Relaxed structures: amorphous SiO2/HfO2 with an oxide layer of 75% Mo and 25% Al

Each slab has the added oxide between SiO2 below and HfO2 above. Learned potentials melted, quenched and relaxed it. DFT then relaxed only its middle, for up to 12 steps.

A slab (Al2Hf24Mo6O117Si24), relaxed in r2SCAN:
173
Lattice="10.5 0 0 0 10.5 0 0 0 30" pbc="T T F"
O 4.976 3.59 5.189
O 7.311 4.863 5.241
O 5.118 6.359 5.25
O 6.064 8.851 5.302
O 5.819 0.955 5.391
O 8.28 0.032 5.522
O 8.697 2.614 5.495
O 0.345 1.408 5.568
O 3.318 1.573 5.668
Si 5.746 4.946 5.706
Si 4.845 2.131 5.941
O 3.46 8.271 5.905
Si 6.719 10.214 5.926
O 9.864 5.05 5.999
Si 5.002 7.804 5.979
Si 9.296 1.217 6.072
Si 8.514 4.124 6.053
Si 1.825 1.175 6.246
O 1.703 10.051 6.251
O 1.164 7.209 6.457
Si 2.095 8.552 6.731
Si 0.31 5.913 7.031
O 5.679 4.941 7.338
O 1.847 2.175 7.534
O 5.481 2.404 7.452
O 7.958 3.794 7.55
O 5.318 7.782 7.579
O 6.62 9.999 7.564
O 9.252 0.925 7.701
O 1.253 4.799 7.763
Si 6.4 3.652 8.023
O 9.771 6.56 8.056
O 2.117 8.838 8.33
Si 1.799 3.466 8.512
Si 5.643 9.071 8.513
O 8.858 8.914 8.73
O 4.357 10.012 8.831
Si 8.979 0.021 9.014
Si 9.397 7.487 9.288
O 3.123 3.921 9.369
Si 2.882 9.761 9.41
O 6.494 3.663 9.601
O 0.81 2.838 9.704
O 10.345 0.24 9.83
O 2.342 0.727 9.784
O 7.787 0.555 9.986
O 6.083 8.515 9.97
O 8.263 6.663 10.082
Si 0.932 1.327 10.306
O 0.187 7.652 10.258
O 3.446 6.232 10.646
O 2.806 8.9 10.742
Si 3.449 4.617 10.816
Si 6.401 3.741 11.208
O 4.838 4.118 11.452
Si 3.172 7.566 11.537
Si 7.409 0.785 11.571
Si 6.013 8.565 11.611
Si 8.082 6.369 11.666
O 6.778 2.266 11.765
O 7.39 4.903 11.806
O 0.785 1.226 11.922
O 2.283 4.268 11.926
Si 0.247 7.659 11.883
O 6.352 10.112 12.003
O 7.128 7.558 12.219
O 4.593 7.997 12.216
O 9.577 6.592 12.349
O 1.774 7.26 12.364
O 10.401 9.144 12.367
O 8.744 0.661 12.483
Si 10.278 0.21 12.751
O 10.106 3.798 12.882
Mo 1.161 4.133 13.407
O 0.244 0.3 14.286
O 3.391 0.349 14.382
O 5.215 3.888 14.363
O 1.657 2.805 14.462
O 1.072 5.519 14.534
O 5.917 1.522 15.009
O 5.875 9.332 15.185
Hf 1.658 0.969 15.449
O 6.363 6.026 15.543
Mo 4.537 0.852 15.686
Mo 5.21 4.803 15.791
O 3.512 5.473 15.979
O 8.243 2.828 16.171
O 3.504 2.142 16.277
Hf 1.645 5.841 16.536
O 7.93 8.021 16.705
O 2.498 10.206 16.721
O 0.048 1.367 16.777
O 10.032 6.389 16.786
Mo 6.399 9.079 16.78
O 7.929 0.133 17.083
Mo 8.848 1.65 17.201
O 5.306 0.083 17.395
O 5.644 3.905 17.382
O 5.34 7.794 17.354
O 2.1 7.433 17.457
O 1.257 4.439 17.843
Mo 8.851 6.956 17.947
Al 2.456 9.022 17.956
O 7.26 6.274 18.69
O 9.145 2.414 18.923
O 9.266 8.32 18.98
O 6.636 1.956 19.2
O 9.564 5.522 19.216
O 3.909 8.984 19.168
O 6.651 9.139 19.168
O 4.097 2.022 19.274
Hf 5.381 3.641 19.32
O 4.463 5.592 19.341
O 1.366 9.525 19.264
Hf 0.282 3.788 19.407
Hf 5.468 7.387 19.464
Hf 5.472 0.338 19.577
O 1.14 1.914 19.563
Al 0.6 0.342 20.105
O 6.996 4.001 20.592
Hf 8.035 2.133 20.715
O 1.799 4.056 20.689
Hf 2.821 2.095 20.822
Hf 3.036 5.659 20.835
Hf 8.261 5.678 20.782
O 1.828 7.183 20.755
Hf 8.142 8.984 20.759
O 9.529 0.269 20.903
O 6.909 7.292 20.942
Hf 2.702 8.971 20.865
O 7.019 0.311 21.02
O 4.277 0.299 21.207
O 4.266 3.743 21.231
O 9.499 3.761 21.202
O 4.318 7.423 21.235
O 9.39 7.365 21.327
O 1.778 0.305 21.398
O 3.135 2.072 22.891
O 8.386 2.068 22.89
O 3.138 5.565 22.886
O 8.385 5.57 22.886
O 3.135 9.081 22.883
O 8.384 9.08 22.882
O 0.411 2.07 23.089
O 5.661 2.067 23.08
O 0.408 5.567 23.083
O 5.659 5.563 23.087
O 0.408 9.072 23.079
O 5.658 9.066 23.083
Hf 4.542 0.317 23.372
Hf 9.792 0.32 23.374
Hf 4.543 3.814 23.377
Hf 9.794 3.817 23.378
Hf 4.548 7.315 23.373
Hf 9.795 7.32 23.37
Hf 1.879 2.068 24.477
Hf 7.126 2.064 24.472
Hf 1.88 5.567 24.468
Hf 7.13 5.564 24.471
Hf 1.879 9.072 24.467
Hf 7.131 9.069 24.468
O 3.168 0.32 24.845
O 8.417 0.317 24.847
O 3.17 3.819 24.849
O 8.418 3.819 24.846
O 3.172 7.321 24.838
O 8.422 7.321 24.839
O 0.726 0.317 24.901
O 5.975 0.317 24.898
O 0.73 3.821 24.903
O 5.978 3.813 24.902
O 0.733 7.32 24.892
O 5.983 7.315 24.898

A slab (Al2Hf24Mo6O117Si24), relaxed in r2SCAN:
173
Lattice="10.5 0 0 0 10.5 0 0 0 31" pbc="T T F"
O 4.485 0.013 5.143
O 4.401 7.62 5.206
O 4.502 2.638 5.689
Si 3.951 9.093 5.742
O 2.312 8.982 5.783
O 3.802 5.15 5.885
Si 5.057 1.201 6.14
O 6.688 1.162 6.305
O 2.048 3.235 6.517
Si 3.596 3.694 6.534
Si 4.222 6.594 6.486
O 0.42 6.954 6.92
Si 1.615 8.083 6.992
O 10.227 4.294 7.143
O 8.996 0.065 7.192
O 5.656 6.439 7.229
O 4.698 9.013 7.206
O 8.428 6.353 7.418
O 2.917 7.122 7.401
Si 7.608 0.792 7.621
Si 0.862 3.185 7.618
O 4.47 0.941 7.657
Si 9.959 5.845 7.659
O 0.477 1.61 7.801
O 0.916 9.347 7.793
Si 10.395 0.1 8.054
O 4.059 3.789 8.081
Si 6.963 6.134 8.121
O 6.933 4.547 8.412
Si 5.059 10.08 8.354
O 8.03 2.126 8.492
O 6.671 10.283 8.52
O 1.39 3.783 9.044
O 10.278 5.854 9.245
Si 7.202 3.242 9.282
O 7.009 6.988 9.483
Si 4.474 3.738 9.62
O 9.835 10.345 9.575
O 5.734 2.715 9.651
O 4.816 9.876 9.961
Si 0.823 4.928 10.07
O 4.633 5.335 10.078
O 2.089 5.815 10.483
O 7.916 3.678 10.634
O 7.462 0.002 10.931
O 3.678 3.136 10.918
Si 8.969 9.89 10.87
Si 7.412 7.327 11.013
O 8.789 8.248 11.033
Si 3.546 5.978 11.14
Si 5.945 9.874 11.211
O 0.054 4.404 11.369
O 3.638 7.547 11.532
O 6.255 8.305 11.574
O 7.447 5.942 11.909
Si 7.411 4.286 12.044
O 1.74 9.364 11.999
O 9.858 0.021 12.098
Si 4.272 3.619 12.385
O 5.361 0.153 12.489
O 5.922 3.71 12.454
O 3.744 5.152 12.526
Si 2.628 8.163 12.63
Si 10.149 4.268 12.933
Si 0.708 10.204 12.92
O 8.589 3.739 13.022
O 1.616 7.049 13.188
O 3.52 2.705 13.48
O 0.859 3.378 13.534
O 1.509 0.937 13.555
O 10.035 5.621 13.77
O 3.325 8.722 13.985
Al 6.059 0.315 14.065
Si 2.018 2.396 14.055
O 0.154 9.281 14.19
O 7.633 10.2 14.195
O 5.865 7.477 14.566
Hf 0.462 7.055 14.723
O 8.814 7.71 14.845
Al 8.992 9.475 14.794
O 6.189 1.885 14.97
O 4.944 10.159 15.328
Mo 7.189 6.878 15.418
O 2.179 2.471 15.663
O 9.796 3.219 15.742
O 6.985 5.159 15.71
O 1.231 5.315 15.804
Mo 3.471 9.26 15.767
O 1.817 7.821 16.152
O 2.392 0.036 16.312
O 9.28 5.853 16.61
O 9.183 9.877 16.561
Mo 6.076 2.322 16.697
Mo 10.464 4.442 16.673
O 4.915 3.595 16.875
O 7.081 7.365 17.144
O 4.023 8.466 17.22
O 3.951 5.897 17.405
Hf 2.203 1.771 17.507
O 7.598 2.836 17.456
O 5.455 1.135 17.867
O 1.107 3.501 17.906
Hf 2.516 7.045 17.946
Hf 7.744 5.554 17.96
O 0.336 1.016 18.05
Mo 9.58 10.245 18.231
O 9.294 4.288 18.609
O 0.499 6.452 18.594
Hf 4.289 4.587 18.817
O 2.899 0.353 18.907
O 3.552 2.706 18.871
O 0.482 9.133 18.878
O 8.352 0.863 19.038
O 6.414 4.451 19.02
O 8.546 8.926 19.226
O 2.55 5.406 19.423
Hf 8.152 2.853 19.694
Hf 0.769 4.474 19.718
O 3.215 8.186 19.664
O 5.574 9.733 19.736
O 8.041 6.396 19.75
O 5.352 6.874 19.823
Hf 4.544 1.116 19.885
Hf 9.935 7.497 19.984
Hf 1.973 9.752 20.297
O 9.908 2.736 20.616
O 6.56 1.521 20.661
Mo 4.832 8.303 20.727
Hf 7.499 10.123 20.766
O 4.647 4.683 20.966
Hf 6.541 5.476 20.981
O 10.349 5.671 20.966
O 1.769 3.562 21.204
O 0.989 8.272 21.23
O 7.403 3.766 21.348
O 3.793 10.096 21.412
O 9.313 10.227 21.355
O 1.489 0.659 21.611
O 4.231 2.119 21.683
O 6.604 8.458 21.67
O 9.299 7.601 21.998
Hf 0.499 2.337 22.339
O 4.088 7.645 22.269
Hf 3.302 4.046 22.474
Hf 5.999 2.258 22.752
Hf 0.017 9.357 22.818
Hf 0.193 5.918 22.908
O 6.63 6.082 22.873
O 6.754 0.28 22.973
O 2.21 5.651 23.118
Hf 3.113 0.56 23.353
O 10.303 3.984 23.399
Hf 7.975 7.603 23.434
O 10.261 0.816 23.496
O 2.361 2.488 23.525
O 4.995 4.112 23.627
O 7.783 2.691 23.691
O 1.828 9.615 23.657
O 0.741 7.526 23.905
Hf 2.832 7.684 23.908
O 9.039 6.025 24.141
O 8.918 9.282 24.052
O 4.829 1.302 24.177
Hf 8.551 0.941 24.611
O 3.949 9.416 24.609
Hf 5.869 9.867 24.59
Hf 5.636 5.825 24.65
Hf 8.675 4.067 24.826
O 6.434 7.895 24.761
O 3.882 6.556 25.152
O 7.021 4.826 25.624
O 9.274 2.412 25.73
O 7.109 0.248 25.781

A slab (Al2Hf24Mo6O117Si24), relaxed in r2SCAN:
173
Lattice="10.5 0 0 0 10.5 0 0 0 30" pbc="T T F"
O 0.985 2.749 5.123
O 1.237 5.369 5.25
O 4.037 5.784 5.321
O 2.121 0.061 5.497
O 10.129 0.573 5.498
O 2.299 7.861 5.475
O 9.185 4.072 5.706
Si 1.067 1.28 5.832
Si 0.334 4.105 5.82
O 6.572 4.59 5.809
Si 2.515 6.272 5.798
O 8.583 8.67 5.802
O 7.373 2.01 5.885
O 6.233 7.219 5.869
Si 5.492 5.781 6.135
Si 7.741 3.559 6.337
O 6.373 9.893 6.342
Si 1.964 9.177 6.372
Si 9.562 9.841 6.411
Si 7.108 8.425 6.501
Si 7.122 0.737 6.9
O 0.416 9.106 6.922
O 8.574 0.166 7.427
O 1.441 1.63 7.401
O 0.587 4.054 7.421
O 2.531 6.176 7.416
O 5.068 5.57 7.695
O 2.905 9.26 7.698
O 7.752 3.458 7.992
O 3.155 3.699 7.966
Si 1.657 3.068 8.138
O 7.347 8.009 8.061
O 6.284 1.317 8.157
Si 3.575 5.255 8.25
Si 6.843 2.608 9.026
O 5.297 8.468 9.299
Si 2.543 9.492 9.338
Si 6.647 7.57 9.472
O 5.65 3.507 9.617
O 1.08 10.231 9.592
O 1.387 3.089 9.678
O 3.786 5.443 9.825
O 6.349 6.034 9.934
O 3.769 10.488 9.9
O 7.803 2.16 10.251
Si 5.099 9.697 10.328
Si 5.249 4.893 10.353
O 2.685 8.248 10.374
O 6.423 0.055 10.566
O 7.379 8.128 10.842
Si 0.323 0.14 10.995
O 9.177 0.081 11.031
Si 7.721 0.845 11.186
Si 1.076 3.153 11.233
O 10.225 4.029 11.437
O 0.719 1.61 11.548
O 4.989 8.785 11.789
O 4.925 4.534 11.891
Al 3.224 7.926 12.024
O 2.303 3.798 12.051
O 1.074 9.661 12.075
Si 6.555 8.253 12.257
O 3.127 6.305 12.557
O 7.227 1.188 12.695
Si 3.482 4.745 12.672
O 7.983 4.78 12.748
O 6.307 6.792 12.834
Si 9.523 4.307 12.856
O 2.908 1.182 13.09
O 7.222 9.25 13.31
O 10.313 5.54 13.547
O 3.065 8.83 13.618
Mo 1.869 10.477 13.614
O 9.667 2.957 13.735
Si 7.144 5.756 13.75
Si 7.102 0.235 14.05
O 0.376 8.122 14.077
O 0.407 0.651 14.229
O 3.714 4.226 14.206
O 8.202 6.647 14.624
O 6.187 4.902 14.677
O 8.397 0.738 14.878
Mo 10.059 6.862 14.855
O 5.873 0.203 15.097
O 5.092 7.767 15.053
Mo 9.685 2.053 15.384
Mo 3.749 8.655 15.536
O 2.55 10.355 15.501
Mo 4.819 4.107 15.739
O 0.895 2.434 15.919
O 0.563 5.912 16.022
O 4.88 2.393 16.113
O 8.746 3.211 16.213
O 2.625 7.52 16.215
O 9.758 8.031 16.437
O 9.988 0.618 16.808
O 3.814 4.903 16.834
Hf 1.581 0.867 17.094
O 6.388 4.349 17.102
Hf 5.634 0.604 17.206
O 4.363 9.381 17.18
Hf 0.968 7.196 17.547
O 7.366 10.136 17.473
Hf 9.193 9.545 17.723
O 1.098 9.427 17.893
O 3.245 1.271 18.135
Mo 7.624 3.989 18.322
O 8.707 5.407 18.36
O 6.169 2.062 18.498
O 8.676 2.535 18.576
O 0.864 2.171 18.655
O 1.008 5.576 18.791
O 5.744 7.412 18.895
O 2.494 7.56 19.038
O 10.008 7.774 18.969
Al 0.847 3.873 19.15
Hf 4.298 8.655 19.28
O 5.469 10.245 19.497
O 9.804 10.323 19.629
O 6.911 4.374 19.91
Hf 0.952 9.054 19.956
Hf 2.658 1.697 20.071
O 2.294 3.83 20.109
O 4.429 5.093 20.114
O 2.628 10.054 20.117
Hf 9.654 1.793 20.226
O 10.002 4.059 20.28
Hf 9.633 6.096 20.31
Hf 6.061 1.39 20.355
Hf 2.71 5.818 20.438
Hf 5.996 6.225 20.44
O 7.936 6.91 20.912
O 7.857 1.899 21.035
O 4.371 2.126 20.983
O 0.834 7.212 21.025
O 4.297 7.478 21.015
O 0.922 1.757 21.097
O 9.621 0.73 22.65
O 2.611 0.727 22.656
O 6.12 0.73 22.654
O 2.609 5.979 22.658
O 6.118 5.984 22.654
O 9.616 5.983 22.66
O 6.116 3.255 22.846
O 9.615 3.257 22.848
O 6.123 8.507 22.845
O 2.614 3.251 22.856
O 2.624 8.504 22.853
O 9.626 8.505 22.853
Hf 0.863 2.137 23.139
Hf 4.366 2.139 23.142
Hf 7.868 2.139 23.135
Hf 0.873 7.387 23.146
Hf 4.373 7.39 23.14
Hf 7.872 7.39 23.14
Hf 2.615 4.722 24.241
Hf 6.118 4.724 24.235
Hf 9.615 4.723 24.241
Hf 2.624 9.973 24.242
Hf 6.125 9.972 24.236
Hf 9.626 9.975 24.237
O 0.867 0.762 24.611
O 4.369 0.764 24.61
O 7.877 0.764 24.605
O 0.867 6.012 24.618
O 4.365 6.014 24.608
O 7.864 6.016 24.613
O 0.861 3.571 24.668
O 4.369 3.575 24.666
O 7.864 3.573 24.664
O 0.877 8.82 24.674
O 4.379 8.822 24.668
O 7.872 8.823 24.666

A slab (Al2Hf24Mo6O117Si24), relaxed in r2SCAN:
173
Lattice="10.5 0 0 0 10.5 0 0 0 30" pbc="T T F"
O 5.09 1.649 5.135
O 3.092 10.142 5.117
O 2.459 2.173 5.15
O 7.808 2.2 5.399
O 2.63 7.328 5.424
Si 3.602 1.123 5.62
O 10.441 2.784 5.715
O 6.095 4.151 5.661
O 2.141 4.635 5.808
O 9.418 0.23 5.878
Si 6.279 2.517 5.851
O 0.182 6.115 5.87
Si 1.507 3.139 6.047
Si 3.26 8.761 5.967
Si 9.194 1.832 6.176
Si 1.749 6.162 6.2
O 4.846 8.746 6.191
O 8.343 5.433 6.307
O 9.32 8.074 6.434
O 6.265 6.781 6.607
Si 6.777 5.261 6.652
O 7.219 9.412 6.729
Si 9.443 6.507 6.806
Si 8.832 9.543 6.83
Si 6.088 8.315 7.097
O 3.617 1.126 7.251
O 2.619 8.9 7.445
O 6.202 2.205 7.45
O 1.699 2.822 7.642
O 8.988 1.961 7.801
O 1.749 6.509 7.808
O 6.53 4.688 8.151
Si 3.077 2.262 8.278
O 9.324 9.931 8.329
O 4.138 3.494 8.378
O 9.465 6.393 8.437
Si 5.746 3.326 8.528
Si 2.61 7.685 8.52
O 5.972 8.357 8.73
O 3.969 6.852 8.833
Si 9.029 0.87 9.013
O 7.594 0.704 9.722
O 2.843 1.72 9.753
Si 9.644 5.966 9.947
Si 5.119 7.441 9.85
O 1.985 8.279 9.897
O 6.167 2.913 10.01
O 10.083 1.287 10.159
O 0.408 5.048 10.392
O 8.313 5.17 10.408
O 5.115 0.589 10.511
Si 6.481 1.434 10.593
O 5.97 6.316 10.66
O 9.699 7.365 10.775
Si 3.667 1.129 10.989
O 4.269 8.22 11.043
Si 2.735 8.775 11.256
Si 7.197 5.617 11.491
O 2.836 10.365 11.465
Si 10.398 1.734 11.681
O 1.165 2.76 11.67
O 2.642 5.227 11.943
O 6.927 1.64 12.115
Mo 1.108 4.595 12.138
O 3.862 2.167 12.233
O 9.244 2.716 12.303
O 6.964 4.279 12.386
Si 9.408 7.155 12.359
O 0.223 0.39 12.538
O 7.847 6.727 12.503
O 1.74 8.527 12.549
Si 7.699 2.89 12.836
O 10.416 5.954 12.801
O 9.686 8.535 13.118
Si 0.531 9.431 13.21
O 1.198 4.103 13.958
Mo 4.154 2.001 14.085
O 5.399 0.737 14.291
O 7.572 2.628 14.398
O 0.67 9.706 14.826
O 2.755 1.472 14.855
O 4.755 3.448 14.877
O 8.3 0.011 14.993
Al 6.942 1.178 15.122
O 4.826 6.283 15.135
O 9.399 4.899 15.252
Mo 0.955 4.988 15.66
O 0.96 6.68 15.747
Mo 9.857 0.076 15.86
O 10.3 1.689 15.939
O 2.87 4.719 16.028
Mo 4.602 5.118 16.311
O 6.615 4.831 16.383
O 6.464 1.24 16.726
Mo 8.369 4.858 16.708
O 0.611 4.327 17.192
O 9.552 10.033 17.52
O 8.688 3.406 17.639
O 8.754 6.306 17.63
O 4.41 6.147 17.793
O 4.779 3.397 17.956
Al 5.947 2.042 18.083
O 4.876 1.191 19.296
O 7.268 1.889 19.308
O 10.169 8.27 19.444
O 2.383 8.461 19.438
O 2.345 1.36 19.479
O 2.642 4.889 19.515
O 7.667 8.386 19.502
O 4.867 8.527 19.454
O 9.906 1.398 19.553
Hf 3.544 3.043 19.579
O 7.562 4.91 19.558
O 10.131 4.905 19.552
Hf 3.62 6.821 19.569
Hf 9.083 9.973 19.618
Hf 8.937 3.199 19.773
Hf 8.959 6.613 19.785
Hf 3.656 10.122 19.903
O 5.163 6.47 20.819
O 5.114 3.264 20.863
Hf 6.296 8.411 20.919
Hf 0.941 1.408 20.991
Hf 6.275 1.396 21.009
Hf 1.095 4.889 20.978
Hf 1.031 8.332 20.994
Hf 6.364 4.877 21.082
O 10.414 10.078 21.171
O 10.419 3.164 21.266
O 10.414 6.621 21.303
O 5.121 10.18 21.326
O 7.669 10.282 21.262
O 2.426 3.117 21.419
O 2.465 6.694 21.387
O 7.671 3.116 21.499
O 7.656 6.672 21.471
O 2.416 10.14 21.477
O 1.293 1.415 23.106
O 6.542 1.41 23.118
O 1.288 4.91 23.107
O 6.538 4.904 23.12
O 1.29 8.412 23.108
O 6.539 8.4 23.119
O 3.822 1.409 23.302
O 9.07 1.407 23.312
O 3.818 4.913 23.304
O 9.065 4.905 23.32
O 3.819 8.412 23.304
O 9.068 8.407 23.315
Hf 2.704 3.161 23.585
Hf 7.953 3.155 23.607
Hf 2.703 6.662 23.588
Hf 7.953 6.656 23.606
Hf 2.705 10.162 23.588
Hf 7.957 10.157 23.602
Hf 0.045 1.408 24.697
Hf 5.288 1.408 24.699
Hf 0.045 4.906 24.698
Hf 5.287 4.909 24.7
Hf 0.043 8.408 24.698
Hf 5.287 8.408 24.7
O 1.341 3.161 25.064
O 4.141 3.16 25.115
O 6.583 3.155 25.079
O 9.398 3.155 25.132
O 1.339 6.659 25.065
O 4.141 6.662 25.119
O 6.584 6.653 25.079
O 9.399 6.659 25.128
O 1.339 10.163 25.063
O 4.14 10.16 25.122
O 6.583 10.157 25.069
O 9.397 10.159 25.128

A slab (Al2Hf24Mo6O117Si24), relaxed in r2SCAN:
173
Lattice="10.5 0 0 0 10.5 0 0 0 30" pbc="T T F"
O 4.387 8.602 5.105
O 2.157 7.042 5.245
O 7.006 9.18 5.27
O 1.742 9.541 5.323
O 4.971 0.527 5.515
O 9.665 8.575 5.532
Si 2.89 8.423 5.68
Si 5.517 9.542 5.821
O 10.315 5.756 5.924
O 5.868 2.868 5.959
O 2.182 4.626 5.984
O 7.888 6.806 6.028
O 10.125 0.453 6.052
O 8.047 4.34 6.129
Si 8.16 8.385 6.103
Si 0.329 9.527 6.142
Si 1.388 6 6.222
O 3.144 2.26 6.267
Si 4.702 1.822 6.426
O 0.4 2.81 6.443
Si 8.85 5.644 6.593
Si 1.938 3.24 6.747
Si 7.188 3.207 6.851
Si 9.874 1.693 7.024
O 8.286 2.009 7.006
O 3.113 8.473 7.297
O 5.635 9.435 7.435
O 8.072 8.752 7.698
O 0.643 9.047 7.68
O 1.496 6.551 7.753
O 4.987 1.571 8.018
O 8.966 5.626 8.216
Si 1.843 8.073 8.221
O 1.97 3.516 8.332
O 6.578 3.609 8.321
O 10.328 1.296 8.509
Si 6.776 9.222 8.561
Si 5.553 2.6 9.163
O 7.129 0.088 9.258
O 6.33 7.947 9.471
Si 9.474 6.331 9.609
O 4.207 3.326 9.728
O 9.823 7.923 9.679
Si 2.611 3.155 9.784
O 2.047 8.314 9.79
Si 0.497 1.209 9.964
O 2.062 1.616 10.03
O 0.228 5.485 10.152
O 4.061 6.866 10.237
O 6.235 1.907 10.442
Si 5.634 6.971 10.549
O 0.176 10.255 10.554
O 6.082 5.423 10.728
Si 6.961 0.413 10.848
O 8.399 6.325 10.819
Si 9.623 9.062 10.814
O 10.263 2.286 10.943
O 8.142 3.761 10.875
O 2.099 4.056 11.042
Si 2.877 7.647 11.006
O 8.139 9.53 11.157
Si 7.501 5.143 11.43
Si 1.101 5.255 11.497
O 5.699 10.272 11.648
Si 8.911 2.643 11.677
O 1.964 6.601 11.827
O 8.022 1.253 11.938
O 5.851 7.645 12.02
O 3.515 8.765 12.012
O 10.204 8.473 12.303
Si 5.084 9.01 12.435
O 0.159 4.982 12.803
O 7.592 5.106 13.025
O 9.051 2.846 13.301
Al 8.481 1.084 13.691
O 10.253 0.68 13.989
Mo 9.482 8.528 13.969
O 5.311 9.284 14.005
Hf 9.179 4.77 14.17
O 8.108 9.77 14.199
O 8.878 6.938 14.304
O 7.118 1.442 14.731
O 3.723 5.562 14.702
O 0.184 8.763 15.141
O 0.314 3.01 15.384
Hf 6.256 10.178 15.449
Mo 0.576 1.321 15.471
O 7.782 4.042 15.588
O 2.326 1.031 15.732
Al 6.579 2.653 15.932
O 9.951 5.355 16.173
O 5.262 1.291 16.253
O 5.303 3.959 16.311
Mo 4.087 5.26 16.304
O 4.247 9.405 16.319
O 2.088 7.328 16.435
O 10.06 0.737 16.801
O 4.64 6.833 17.104
O 7.458 9.72 17.052
O 2.56 4.761 17.168
O 7.675 2.326 17.344
Mo 3.271 8.262 17.318
Hf 3.645 0.859 17.406
Hf 8.296 4.437 17.502
Hf 0.771 5.756 17.482
O 7.708 6.301 17.715
O 2.124 9.731 17.807
Hf 8.422 0.603 18.137
O 2.037 2.067 18.328
O 4.584 2.434 18.5
O 0.04 7.365 18.46
O 10.075 4.571 18.662
O 4.516 10.1 18.717
Hf 8.43 7.775 18.792
O 2.865 7.619 19.021
O 6.84 4.044 19.107
O 9.557 9.602 19.102
O 9.783 1.905 19.2
Hf 0.989 8.99 19.404
O 7.042 1.073 19.635
Mo 0.941 1.977 19.73
Mo 5.733 2.44 19.826
O 7.064 8.695 19.8
O 1.3 0.392 20.347
Hf 5.617 9.894 20.334
O 8.553 6.462 20.377
O 1.449 5.82 20.51
O 4.945 6.12 20.538
Hf 10.092 5.09 20.716
Hf 6.726 5.285 20.743
O 4.89 1.277 20.886
O 1.031 3.296 20.963
Hf 3.142 6.851 20.974
O 5.311 3.682 21.086
O 8.412 3.962 21.21
O 1.526 8.381 21.152
O 4.529 8.58 21.215
O 3.108 4.909 22.808
O 6.61 4.906 22.807
O 10.107 4.908 22.806
O 3.115 10.154 22.803
O 6.609 10.158 22.805
O 10.116 10.159 22.802
O 3.111 2.381 22.993
O 6.606 2.38 22.998
O 10.108 2.383 23
O 3.108 7.629 23.004
O 6.613 7.628 22.995
O 10.105 7.632 23.001
Hf 1.359 3.498 23.286
Hf 4.857 3.5 23.288
Hf 8.357 3.498 23.288
Hf 1.358 8.745 23.286
Hf 4.861 8.746 23.287
Hf 8.358 8.748 23.286
Hf 3.111 0.91 24.385
Hf 6.607 0.912 24.389
Hf 10.11 0.91 24.387
Hf 3.106 6.16 24.393
Hf 6.609 6.162 24.39
Hf 10.104 6.16 24.392
O 1.363 2.056 24.81
O 4.856 2.061 24.816
O 8.356 2.061 24.815
O 1.356 4.864 24.762
O 4.855 4.868 24.763
O 8.356 4.868 24.762
O 1.352 7.307 24.816
O 4.861 7.309 24.814
O 8.354 7.312 24.821
O 1.363 10.114 24.757
O 4.862 10.117 24.759
O 8.362 10.121 24.754
